Relaxed surfaces of InTeTa8 (P42/m)

Miller indices refer to the conventional cell with roughly a = 11.8 Å, c = 5.3 Å. A slab's termination, or an adsorbate's site, needn't be the most stable one. Unless it was free, the lattice is the bulk crystal's, which may come from another functional.

A (121) slab (12 In, 96 Ta and 12 Te atoms), relaxed in r2SCAN+rVV10 with the first 40 atoms held:
120
Lattice="12.8998 0 0 4.2983 15.202 0 0 0 25.1841" pbc="T T F"
Ta 7.029 0.777 11.188
Ta 10.19 0.8 11.182
Ta 2.686 3.8 11.203
Ta 5.946 3.793 11.188
Ta 11.258 6.842 11.241
Ta 14.492 6.836 11.217
Ta 6.958 9.906 11.174
Ta 10.237 9.866 11.199
Ta 5.902 12.908 11.218
Ta 15.599 12.876 11.208
Ta 12.91 2.26 12.143
Ta 10.731 3.812 12.134
Ta 8.617 5.307 12.133
Ta 6.437 6.859 12.125
Ta 4.295 8.39 12.111
Ta 15.088 9.887 12.105
Ta 12.906 11.42 12.113
Ta 2.152 0.729 12.156
Ta 10.74 12.901 12.154
Ta 8.557 14.434 12.163
Ta 8.089 2.277 13.026
Ta 4.844 11.413 13.049
Ta 4.855 2.283 13.05
Ta 3.761 5.32 13.065
Ta 13.401 5.327 13.079
Ta 9.157 8.319 13.085
Ta 12.319 8.342 13.079
Ta 8.047 11.446 13.06
Ta 16.688 14.415 13.094
Ta 13.409 14.455 13.068
Te 6.432 0.012 13.994
Te 10.76 1.53 13.98
In 2.147 3.035 14
In 6.454 4.556 13.995
Ta 10.748 6.079 13.995
In 15.043 7.603 13.996
In 6.45 9.124 13.991
Te 10.737 10.629 14.011
Te 15.064 12.146 13.997
Ta 6.447 13.68 13.995
Ta 0.359 0.472 7.607
Ta 4.065 0.969 7.61
Ta 12.582 4.027 7.612
Ta 4.653 6.547 7.621
Ta 8.342 7.044 7.642
Ta 13.322 9.59 7.648
Ta 9.113 12.531 7.639
Ta 12.663 13.086 7.644
Ta 9.084 3.469 7.652
Ta 4.008 10.076 7.667
Ta 2.127 5.355 8.534
Ta 4.245 12.905 8.548
Ta 8.538 0.754 8.551
Ta 6.446 2.337 8.566
Ta 4.24 3.801 8.578
Ta 12.902 6.858 8.57
Ta 10.751 8.391 8.609
Ta 8.555 9.866 8.603
Ta 6.425 11.463 8.552
Ta 15.031 14.455 8.596
Ta 1.634 2.237 9.062
Ta 11.325 2.247 9.113
Ta 6.969 5.346 9.139
Ta 10.202 5.305 9.146
Ta 5.914 8.329 9.115
Ta 2.719 8.35 9.143
Ta 11.31 11.434 9.142
Ta 10.187 14.425 9.093
Ta 6.973 14.472 9.082
Ta 14.496 11.365 9.171
In 4.286 1.475 10.346
Ta 8.616 3.067 10.281
In 12.875 4.514 10.341
Ta 4.3 10.617 10.294
Te 8.598 12.211 10.342
In 0.028 0.018 10.352
In 4.313 6.108 10.354
Te 8.56 7.562 10.366
Te 12.943 9.131 10.364
Te 12.878 13.669 10.35
Ta 3.704 0.72 14.924
Ta 0.581 0.788 14.92
Ta 12.303 3.759 14.913
Ta 9.198 3.854 14.949
Ta 8.053 6.783 14.914
Ta 12.308 12.882 14.921
Ta 9.142 13.004 14.901
Ta 4.932 6.84 14.961
Ta 3.748 9.807 14.984
Ta 13.47 9.92 14.965
Ta 14.997 14.46 15.742
Ta 8.602 0.792 15.753
Ta 6.356 2.277 15.84
Ta 4.301 3.815 15.838
Ta 2.158 5.304 15.816
Ta 12.88 6.845 15.804
Ta 10.738 8.35 15.78
Ta 8.575 9.949 15.786
Ta 4.299 12.935 15.803
Ta 6.45 11.445 15.855
Ta 11.054 2.171 16.705
Ta 6.873 5.226 16.735
Ta 10.309 5.547 16.704
Ta 5.831 8.636 16.748
Ta 10.12 14.688 16.746
Ta 1.846 2.27 16.763
Ta 2.443 8.388 16.81
Ta 11.295 11.222 16.776
Ta 14.397 11.527 16.806
Ta 6.885 14.389 16.778
Ta 12.828 9.164 17.534
Ta 4.247 1.494 17.587
Te 12.812 0.073 17.666
Te 8.546 3.071 17.695
Te 12.897 4.505 17.668
In 4.277 6.247 17.703
In 8.449 7.636 17.664
In 8.667 12.229 17.706
Te 12.766 13.768 17.673
In 4.108 10.7 17.756

A (110) slab (8 In, 64 Ta and 8 Te atoms), relaxed in r2SCAN+rVV10 with the first 38 atoms held:
80
Lattice="5.2653 0 0 0 16.6542 0 0 0 31.4924" pbc="T T F"
Ta 1.333 1.708 12.005
Ta 3.932 1.708 12.005
Ta 2.633 11.262 12.44
Ta 0 15.357 12.447
Ta 2.633 4.164 12.849
Ta 0 12.491 12.849
Ta 0 9.624 13.251
Ta 2.633 13.719 13.258
Ta 1.333 6.619 13.693
Ta 3.932 6.619 13.693
Ta 0 3.755 14.077
Ta 2.633 16.261 14.092
In 0 0.836 14.509
Te 2.633 9.164 14.493
Ta 2.633 2.111 14.906
Ta 0 14.548 14.901
Ta 1.299 11.647 15.304
Ta 3.966 11.647 15.304
Ta 2.633 4.565 15.715
Ta 0 8.77 15.777
Te 0 5.808 16.175
In 2.633 14.151 16.177
Ta 0 2.92 16.619
Ta 2.633 7.092 16.57
Ta 1.316 0 17.012
Ta 3.949 0 17.012
Ta 0 13.734 17.406
Ta 2.633 9.562 17.455
In 2.633 2.504 17.848
Te 0 10.846 17.85
Ta 0 7.884 18.248
Ta 2.633 12.089 18.31
Ta 1.299 5.007 18.721
Ta 3.966 5.007 18.721
Ta 0 2.106 19.124
Ta 2.633 14.543 19.119
Te 2.633 7.49 19.532
In 0 15.819 19.516
Ta 0 0.269 7.657
In 2.633 5.911 7.837
Te 0 14.012 7.772
Ta 0 11.184 8.331
Ta 2.633 15.218 8.478
Ta 1.26 8.363 8.825
Ta 4.005 8.363 8.825
Ta 2.633 1.074 9.095
Ta 0 5.728 9.064
Te 0 2.561 9.408
In 2.633 10.884 9.429
Ta 2.633 3.745 10.009
Ta 0 16.193 9.968
Ta 1.305 13.338 10.427
Ta 3.96 13.338 10.427
Ta 0 10.438 10.746
Ta 2.633 6.229 10.773
In 0 7.511 11.285
Te 2.633 15.821 11.272
Ta 0 4.604 11.58
Ta 2.633 8.735 11.622
Ta 2.633 0.417 19.877
Ta 0 12.886 19.968
Ta 1.336 10.007 20.398
Ta 3.93 10.007 20.398
Ta 2.633 2.94 20.767
Ta 0 7.124 20.846
Ta 0 4.2 21.088
Ta 2.633 12.482 21.073
Ta 0 1.329 21.726
Ta 2.633 5.441 21.75
Ta 1.324 14.842 21.922
Ta 3.941 14.842 21.922
Ta 2.633 8.036 22.328
Ta 0 12.143 22.563
Te 2.633 0.785 22.82
Ta 2.633 10.576 23.077
Ta 0 6.059 23.207
In 0 9.158 23.169
Ta 1.302 3.417 23.378
Ta 3.963 3.417 23.378
Ta 2.633 13.142 23.716

A (501) slab (20 In, 160 Ta and 20 Te atoms), relaxed in r2SCAN+rVV10:
200
Lattice="11.7763 0 0 0 28.8406 0 0 0 24.6587" pbc="T T F"
Ta 9.552 3.829 7.74
Ta 9.112 25.57 7.697
Ta 2.143 26.883 7.715
Ta 4.487 2.633 7.802
Ta 11.494 8.442 7.773
Ta 4.69 9.712 7.767
In 10.597 11.215 7.85
In 2.484 13.988 7.834
Ta 6.814 14.305 7.783
Ta 11.653 15.329 7.785
Ta 2.048 19.89 7.784
Ta 6.958 21.017 7.793
In 1.243 22.726 7.831
Te 3.485 5.458 7.942
Te 7.172 8.125 7.881
In 9.545 19.668 7.907
Te 8.215 28.397 7.923
Ta 0.512 5.57 7.989
Ta 7.641 11.509 8.03
Te 4.76 25.391 7.989
Ta 0.156 2.461 8.08
Ta 6.9 5.154 8.068
Ta 2.135 11.068 8.054
Ta 9.085 16.761 8.064
Ta 3.11 17.024 8.129
Ta 5.997 16.956 8.11
Ta 4.443 22.43 8.077
Ta 10.042 22.924 8.07
Ta 11.484 28.399 8.079
Ta 5.308 28.74 8.094
Ta 2.257 8.121 8.592
Ta 7.192 23.617 8.63
Ta 11.611 25.385 8.647
Ta 2.453 0.535 8.662
Ta 6.919 2.283 8.661
Ta 9.52 6.339 8.654
Ta 4.839 12.138 8.683
Ta 9.309 13.834 8.735
Ta 0.058 17.862 8.706
Ta 4.578 19.527 8.731
Ta 9.462 1.656 9.537
Ta 2.332 3.072 9.6
Ta 4.69 7.497 9.626
Ta 9.446 8.854 9.589
Ta 0.048 20.406 9.643
Ta 11.721 13.259 9.703
Ta 4.736 14.647 9.679
Ta 7.021 18.946 9.698
Ta 2.3 24.789 9.675
Ta 7.048 26.142 9.685
Ta 5.358 4.336 10.08
Ta 11.27 4.315 10.092
Ta 0.581 10.12 10.058
Ta 6.518 10.116 10.088
Ta 1.757 15.852 10.073
Ta 7.66 15.904 10.148
Ta 2.955 21.632 10.087
Ta 8.809 21.618 10.059
Ta 4.112 27.428 10.136
Ta 9.994 27.394 10.053
Ta 0.025 7.212 10.194
Te 8.353 4.241 10.304
Te 3.551 10.111 10.309
Te 7.083 13.031 10.329
Ta 5.898 21.616 10.251
In 9.401 24.53 10.321
In 1.171 27.372 10.321
Te 4.683 1.46 10.361
In 10.598 15.873 10.367
In 2.342 18.732 10.351
Ta 0.004 1.165 10.593
Ta 7.092 6.925 10.619
Ta 11.763 22.882 10.602
Ta 2.328 5.53 10.677
Ta 9.43 11.296 10.717
Ta 2.315 12.715 10.654
Ta 4.701 17.047 10.659
Ta 4.71 24.242 10.739
Ta 7 28.566 10.685
Ta 9.426 18.476 10.757
Ta 9.483 6.483 11.709
Ta 2.36 7.932 11.672
Ta 2.347 0.721 11.771
Ta 7.07 2.145 11.811
Ta 4.715 12.306 11.779
Ta 9.468 13.668 11.818
Ta 4.77 19.461 11.825
Ta 7.038 23.831 11.757
Ta 0.029 25.199 11.799
Ta 11.741 18.069 11.87
In 9.43 0.487 12.295
In 1.197 3.311 12.335
Te 4.709 6.255 12.284
Ta 5.395 9.076 12.286
Te 8.298 9.109 12.301
Ta 11.183 9.174 12.263
Ta 0 12.015 12.329
Ta 7.654 20.607 12.281
Ta 1.698 20.729 12.309
In 10.58 20.719 12.324
Ta 3.025 26.374 12.329
Ta 5.888 26.435 12.329
Ta 8.751 26.496 12.329
Ta 10.078 3.301 12.35
Ta 4.123 3.422 12.377
Ta 0.593 14.856 12.396
Te 3.479 14.921 12.357
Ta 6.381 14.953 12.372
Te 7.068 17.775 12.375
In 2.346 23.543 12.363
Ta 7.006 4.569 12.834
Ta 0.035 5.961 12.789
Ta 2.308 10.362 12.841
Ta 4.706 21.885 12.848
Ta 4.739 0.199 12.901
Ta 7.061 11.723 12.879
Ta 2.294 17.547 12.949
Ta 9.43 23.309 12.888
Ta 11.747 27.671 12.859
Ta 9.416 16.097 12.986
Ta 2.351 5.554 13.902
Ta 2.347 12.734 13.942
Ta 7.066 28.628 13.92
Ta 7.076 6.983 14
Ta 9.461 11.314 14.005
Ta 4.685 17.104 14.04
Ta 9.449 18.5 13.982
Ta 4.776 24.305 13.974
Ta 0.014 1.148 14.057
Ta 11.773 22.864 14.066
In 9.435 5.298 14.308
In 1.179 8.157 14.291
Te 4.694 10.998 14.329
Te 8.225 13.919 14.349
Te 7.093 22.57 14.298
In 10.605 25.499 14.338
In 2.375 28.341 14.338
Ta 5.878 2.413 14.407
Te 3.423 19.789 14.355
Ta 4.116 8.126 14.511
Ta 11.751 16.818 14.464
Ta 7.664 25.443 14.522
Ta 2.967 2.412 14.6
Ta 8.821 2.398 14.572
Ta 10.019 8.178 14.586
Ta 5.258 13.914 14.57
Ta 11.195 13.91 14.601
Ta 0.506 19.715 14.567
Ta 6.418 19.694 14.579
Ta 1.782 25.476 14.606
Ta 11.728 3.624 15.016
Ta 4.755 5.083 14.96
Ta 7.041 9.383 14.98
Ta 0.056 10.771 14.955
Ta 7.086 16.533 15.033
Ta 4.728 26.728 14.974
Ta 9.476 28.081 14.984
Ta 2.33 15.176 15.07
Ta 9.445 20.958 15.058
Ta 2.314 22.374 15.121
Ta 7.199 4.503 15.928
Ta 2.467 10.196 15.924
Ta 4.584 0.413 16.029
Ta 11.719 6.168 15.952
Ta 6.937 11.891 15.976
Ta 2.256 17.691 16.004
Ta 4.858 21.746 15.998
Ta 9.323 23.495 15.996
Ta 0.165 27.485 16.011
Ta 9.52 15.908 16.067
Ta 8.667 7.005 16.53
Ta 5.779 7.074 16.549
Ta 1.734 1.106 16.589
Ta 7.333 1.6 16.582
Ta 2.691 7.269 16.595
Ta 4.136 12.521 16.629
Ta 9.642 12.962 16.604
Ta 4.876 18.876 16.591
Ta 11.62 21.569 16.579
Ta 6.468 24.13 16.564
Ta 0.292 24.471 16.58
Ta 11.265 18.46 16.67
Te 8.291 18.571 16.717
Te 3.562 24.474 16.736
Te 7.017 27.479 16.67
In 10.534 1.304 16.827
In 2.231 4.362 16.752
In 9.292 10.042 16.825
In 1.18 12.815 16.809
Te 4.604 15.905 16.777
Ta 4.818 3.013 16.865
Ta 9.728 4.14 16.874
Ta 0.123 8.701 16.874
Ta 4.962 9.725 16.876
Ta 7.086 14.318 16.891
Ta 0.283 15.588 16.885
Ta 2.224 20.201 16.918
Ta 7.29 21.397 16.857
Ta 9.633 25.988 16.943
Ta 2.665 27.3 16.962

A (110) slab (8 In, 64 Ta and 8 Te atoms), relaxed in r2SCAN+rVV10 with the first 36 atoms held:
80
Lattice="5.2653 0 0 0 16.6542 0 0 0 31.1615" pbc="T T F"
Ta 2.633 4.164 12.056
Ta 0 12.491 12.056
Ta 0 9.624 12.458
Ta 2.633 13.719 12.465
Ta 1.333 6.619 12.9
Ta 3.932 6.619 12.9
Ta 0 3.755 13.285
Ta 2.633 16.261 13.3
In 0 0.836 13.716
Te 2.633 9.164 13.701
Ta 2.633 2.111 14.114
Ta 0 14.548 14.109
Ta 1.299 11.647 14.512
Ta 3.966 11.647 14.512
Ta 2.633 4.565 14.923
Ta 0 8.77 14.985
Te 0 5.808 15.383
In 2.633 14.151 15.384
Ta 0 2.92 15.827
Ta 2.633 7.092 15.777
Ta 1.316 0 16.22
Ta 3.949 0 16.22
Ta 0 13.734 16.613
Ta 2.633 9.562 16.663
In 2.633 2.504 17.056
Te 0 10.846 17.057
Ta 0 7.884 17.455
Ta 2.633 12.089 17.517
Ta 1.299 5.007 17.928
Ta 3.966 5.007 17.928
Ta 0 2.106 18.331
Ta 2.633 14.543 18.326
Te 2.633 7.49 18.739
In 0 15.819 18.724
Ta 2.633 0.393 19.14
Ta 0 12.9 19.155
Ta 0 11.907 7.71
Ta 2.633 15.091 7.868
Ta 1.276 8.335 8.193
Ta 3.989 8.335 8.193
Ta 0 5.734 8.324
Ta 2.633 1.004 8.499
Te 0 2.468 8.546
In 2.633 10.939 8.512
Ta 0 16.131 8.962
Ta 2.633 3.674 9.277
Ta 1.299 13.368 9.646
Ta 3.966 13.368 9.646
Ta 2.633 6.224 9.853
Ta 0 10.458 9.872
Te 2.633 15.807 10.544
In 0 7.46 10.562
Ta 0 4.539 10.737
Ta 2.633 8.726 10.785
Ta 1.332 1.703 11.17
Ta 3.933 1.703 11.17
Ta 2.633 11.273 11.631
Ta 0 15.406 11.646
Ta 1.33 10.014 19.599
Ta 3.936 10.014 19.599
Ta 2.633 2.914 20.002
Ta 0 7.077 20.052
Ta 0 4.172 20.326
Ta 2.633 12.505 20.31
Ta 0 1.291 20.763
Ta 2.633 5.423 20.817
Ta 1.341 14.956 21.175
Ta 3.925 14.956 21.175
Ta 2.633 7.949 21.581
Ta 0 12.025 21.761
Te 2.633 0.785 22.077
In 0 9.109 22.299
Ta 2.633 10.54 22.289
Ta 0 6.013 22.504
Ta 1.27 3.353 22.726
Ta 3.995 3.353 22.726
Ta 2.633 13.141 22.955
Ta 0 0.663 23.206
Te 0 14.272 23.711
In 2.633 5.773 23.758

A (120) slab (8 In, 64 Ta and 8 Te atoms), relaxed in r2SCAN+rVV10 with the first 25 atoms held:
80
Lattice="5.2653 0 0 0 26.3327 0 0 0 28.0244" pbc="T T F"
Ta 2.633 2.604 12.692
Ta 2.633 7.899 12.719
Ta 2.633 13.207 12.668
Ta 2.633 18.401 12.676
Ta 2.633 23.712 12.717
Te 0 2.636 14.035
Ta 1.299 5.304 13.989
Ta 3.966 5.304 13.989
Ta 0 7.9 14.013
Ta 1.299 10.496 14.037
Ta 3.966 10.496 14.037
Te 0 13.164 13.992
Ta 1.333 15.776 13.976
Ta 3.932 15.776 13.976
In 0 18.427 14.012
Ta 1.316 21.066 14.013
Ta 3.949 21.066 14.013
In 0 23.705 14.014
Ta 1.333 0.024 14.051
Ta 3.932 0.024 14.051
Ta 2.633 7.9 15.308
Ta 2.633 13.196 15.335
Ta 2.633 18.42 15.31
Ta 2.633 2.592 15.359
Ta 2.633 23.732 15.35
Ta 2.633 13.223 7.574
In 0 13.099 8.606
In 0 7.923 8.712
Te 0 18.284 8.743
Ta 1.369 10.543 8.905
Ta 3.897 10.543 8.905
Ta 1.354 15.672 8.941
Ta 3.911 15.672 8.941
Ta 2.633 8.143 9.974
Ta 2.633 18.195 10.028
Ta 2.633 13.148 10.072
Ta 2.633 2.587 10.242
In 2.633 21.094 11.188
Te 2.633 5.296 11.274
Te 2.633 26.217 11.252
Ta 0 1.357 11.446
Ta 0 6.624 11.444
Ta 0 9.203 11.379
Ta 0 11.826 11.435
Ta 0 14.495 11.364
Ta 2.633 15.774 11.436
Ta 0 17.09 11.417
Ta 0 19.737 11.443
Ta 0 3.9 11.469
In 2.633 10.558 11.49
Ta 0 22.37 11.6
Ta 0 24.99 11.59
Ta 0 6.55 16.417
Ta 0 9.181 16.393
Ta 0 3.985 16.487
Ta 0 11.856 16.489
Te 2.633 15.849 16.532
In 2.633 21.07 16.6
Ta 0 22.356 16.611
Ta 2.633 26.314 16.567
Ta 0 17.129 16.673
Ta 0 19.732 16.708
Ta 0 25.021 16.664
Ta 0 1.368 16.822
Te 2.633 10.505 16.796
Ta 0 14.428 16.804
In 2.633 5.294 16.874
Ta 2.633 13.409 17.916
Ta 2.633 2.417 17.961
Ta 2.633 18.405 17.95
Ta 2.633 23.736 18.041
Ta 1.327 26.25 18.968
Ta 3.938 26.25 18.968
Ta 1.34 15.943 19.078
Ta 3.925 15.943 19.078
Ta 1.355 20.871 19.168
Ta 3.91 20.871 19.168
Ta 0 18.444 19.347
Te 0 23.546 19.347
Ta 2.633 18.568 20.496

A (312) slab (20 In, 160 Ta and 20 Te atoms), relaxed in r2SCAN+rVV10:
200
Lattice="17.4668 0 0 3.1745 19.4469 0 0 0 26.6663" pbc="T T F"
Ta 2.476 6.656 7.84
Ta 4.402 1.518 8.707
Ta 4.974 6.681 8.67
Ta 3.291 18.134 8.743
In 7.272 1.048 8.83
Ta 15.409 5.412 8.781
Ta 9.34 9.352 8.803
Ta 16.02 10.415 8.783
Ta 2.786 13.132 8.775
In 16.796 16.563 8.832
Ta 13.933 17.054 8.754
Ta 1.604 1.778 8.905
Te 0.806 4.578 8.929
In 9.593 4.949 8.938
In 14.275 12.749 8.863
Ta 9.713 14.334 8.857
Te 7.86 16.621 8.931
Te 15.698 1.022 8.986
Ta 17.953 8.118 9.041
Ta 3.205 8.933 9.048
Te 5.69 12.617 8.952
Ta 12.95 0.01 9.06
Ta 6.752 4.203 9.063
Ta 12.085 8.934 9.106
Ta 6.315 9.751 9.078
Ta 11.421 11.9 9.104
Ta 17.414 13.689 9.106
Ta 4.993 15.846 9.073
Ta 11.071 17.58 9.089
Ta 12.528 6.139 9.161
Ta 13.621 3.38 9.619
Ta 3.687 3.961 9.579
Ta 5.752 18.721 9.612
Ta 13.218 19.43 9.577
Ta 7.415 7.046 9.703
Ta 14.833 7.876 9.717
Ta 18.523 10.985 9.696
Ta 12.16 14.792 9.693
Ta 19.582 15.573 9.694
Ta 8.498 11.723 9.751
Ta 2.675 6.312 10.581
Ta 8.316 18.973 10.589
Ta 9.116 2.398 10.655
Ta 16.086 3.411 10.676
Ta 9.951 7.318 10.671
Ta 13.911 10.196 10.667
Ta 3.555 11.176 10.667
Ta 7.534 14.044 10.658
Ta 14.629 15.069 10.692
Ta 18.678 17.927 10.659
Ta 5.939 2.632 11.027
Ta 0.365 0.69 11.059
Te 11.867 1.681 11.094
Ta 17.108 6.484 11.103
Ta 5.155 8.5 11.085
Ta 16.3 12.307 11.064
Ta 4.388 14.266 11.117
Ta 9.933 16.214 11.095
Ta 15.486 18.127 11.141
Ta 11.538 4.691 11.184
Ta 10.764 10.349 11.155
Ta 3.947 17.193 11.244
In 3.172 1.642 11.257
In 5.471 5.562 11.266
In 16.697 9.408 11.336
Ta 12.707 17.153 11.257
Te 14.303 5.611 11.36
Te 8.007 9.37 11.356
Te 10.336 13.275 11.394
In 19.095 13.273 11.382
Ta 8.294 4.678 11.629
Ta 17.087 15.342 11.627
Ta 10.743 19.267 11.605
Ta 14.612 0.766 11.738
Ta 1.157 3.729 11.705
Ta 12.309 7.662 11.714
Ta 1.989 8.588 11.687
Ta 6.009 11.46 11.729
Ta 13.105 12.486 11.692
Ta 6.7 16.385 11.685
Ta 9.891 0.181 12.658
Ta 13.87 3.107 12.712
Ta 5.943 18.642 12.698
Ta 3.502 4.096 12.779
Ta 7.599 6.934 12.757
Ta 14.716 7.974 12.848
Ta 18.702 10.855 12.849
Ta 12.341 14.758 12.814
Ta 19.446 15.743 12.832
Ta 8.348 11.835 12.878
Ta 10.64 3.29 13.243
Ta 20.168 18.792 13.244
Ta 5.173 1.259 13.289
In 7.891 2.25 13.289
Te 16.663 2.247 13.323
Ta 16.39 5.139 13.299
Ta 1.589 6.161 13.333
Ta 10.322 6.161 13.333
Te 3.981 10.075 13.343
Te 6.367 13.987 13.338
Ta 14.677 16.803 13.279
In 8.71 17.846 13.304
Te 17.452 17.781 13.328
Ta 4.255 7.183 13.367
Ta 10.005 9.032 13.423
In 12.753 10.072 13.377
Ta 15.472 11.063 13.378
Ta 3.651 12.976 13.422
In 15.109 13.922 13.363
Ta 9.142 14.966 13.387
Ta 12.297 0.486 13.789
Ta 1.943 1.467 13.817
Ta 5.929 4.348 13.818
Ta 4.373 16.025 13.835
Ta 13.046 5.387 13.909
Ta 17.143 8.226 13.888
Ta 11.478 17.01 13.852
Ta 6.775 9.214 13.954
Ta 10.754 12.141 14.008
Ta 17.877 13.126 13.968
Ta 14.635 0.862 14.937
Ta 6.033 11.556 14.929
Ta 1.189 3.733 14.979
Ta 8.336 4.66 14.952
Ta 12.351 7.644 15.037
Ta 2.021 8.593 14.962
Ta 17.12 15.383 14.981
Ta 6.733 16.426 15.04
Ta 10.714 19.283 14.974
Ta 13.076 12.502 15.062
In 3.948 2.913 15.33
Te 12.638 2.952 15.31
Te 6.342 6.71 15.306
In 4.724 18.495 15.284
Te 13.483 18.494 15.272
In 15.173 6.76 15.4
In 17.473 10.679 15.41
Ta 2.405 14.576 15.423
Ta 11.113 14.616 15.409
Ta 9.881 1.972 15.511
Ta 9.107 7.63 15.482
Ta 8.333 13.641 15.525
Ta 19.432 17.502 15.549
Ta 4.344 0.014 15.602
Ta 15.49 3.821 15.582
Ta 3.537 5.837 15.563
Ta 14.706 9.689 15.639
Te 8.778 10.64 15.572
Ta 2.814 11.631 15.608
Ta 13.886 15.555 15.571
Ta 17.09 1.146 15.999
Ta 6.734 2.125 15.999
Ta 10.693 5.003 15.995
Ta 4.559 8.91 15.99
Ta 11.529 9.923 16.011
Ta 5.142 13.841 16.008
Ta 9.191 16.699 15.974
Ta 16.285 17.724 16.008
Ta 17.97 6.01 16.085
Ta 15.503 12.795 16.077
Ta 12.147 0.599 16.915
Ta 5.812 4.445 16.95
Ta 2.122 1.337 16.971
Ta 13.23 5.276 16.964
Ta 7.024 8.941 17.047
Ta 4.237 16.195 16.972
Ta 11.659 16.976 16.973
Ta 16.958 8.36 17.087
Ta 10.601 12.338 17.089
Ta 18.067 13.047 17.054
Ta 8.117 6.183 17.505
Ta 9.223 0.421 17.563
Ta 14.33 2.57 17.588
Ta 8.56 3.387 17.561
Ta 17.44 3.388 17.618
Ta 2.692 4.203 17.625
Ta 13.893 8.118 17.603
Ta 7.695 12.311 17.607
Ta 12.748 14.188 17.577
Ta 18.827 15.923 17.593
Ta 6.405 18.08 17.561
In 11.052 7.372 17.729
Te 2.372 7.744 17.738
Te 4.947 11.299 17.68
Te 15.96 15.148 17.736
Te 18.13 19.151 17.715
Ta 19.04 10.543 17.762
In 13.373 11.274 17.837
In 7.024 15.205 17.834
Ta 14.106 17.435 17.81
In 9.544 19.02 17.803
Ta 4.625 1.906 17.884
Ta 11.305 2.97 17.863
Ta 5.236 6.909 17.886
Ta 3.062 13.634 17.923
Ta 9.887 14.714 17.913
Ta 3.566 18.636 17.891
Ta 15.67 5.64 17.996
Ta 16.243 10.803 17.959
Ta 18.168 5.666 18.826
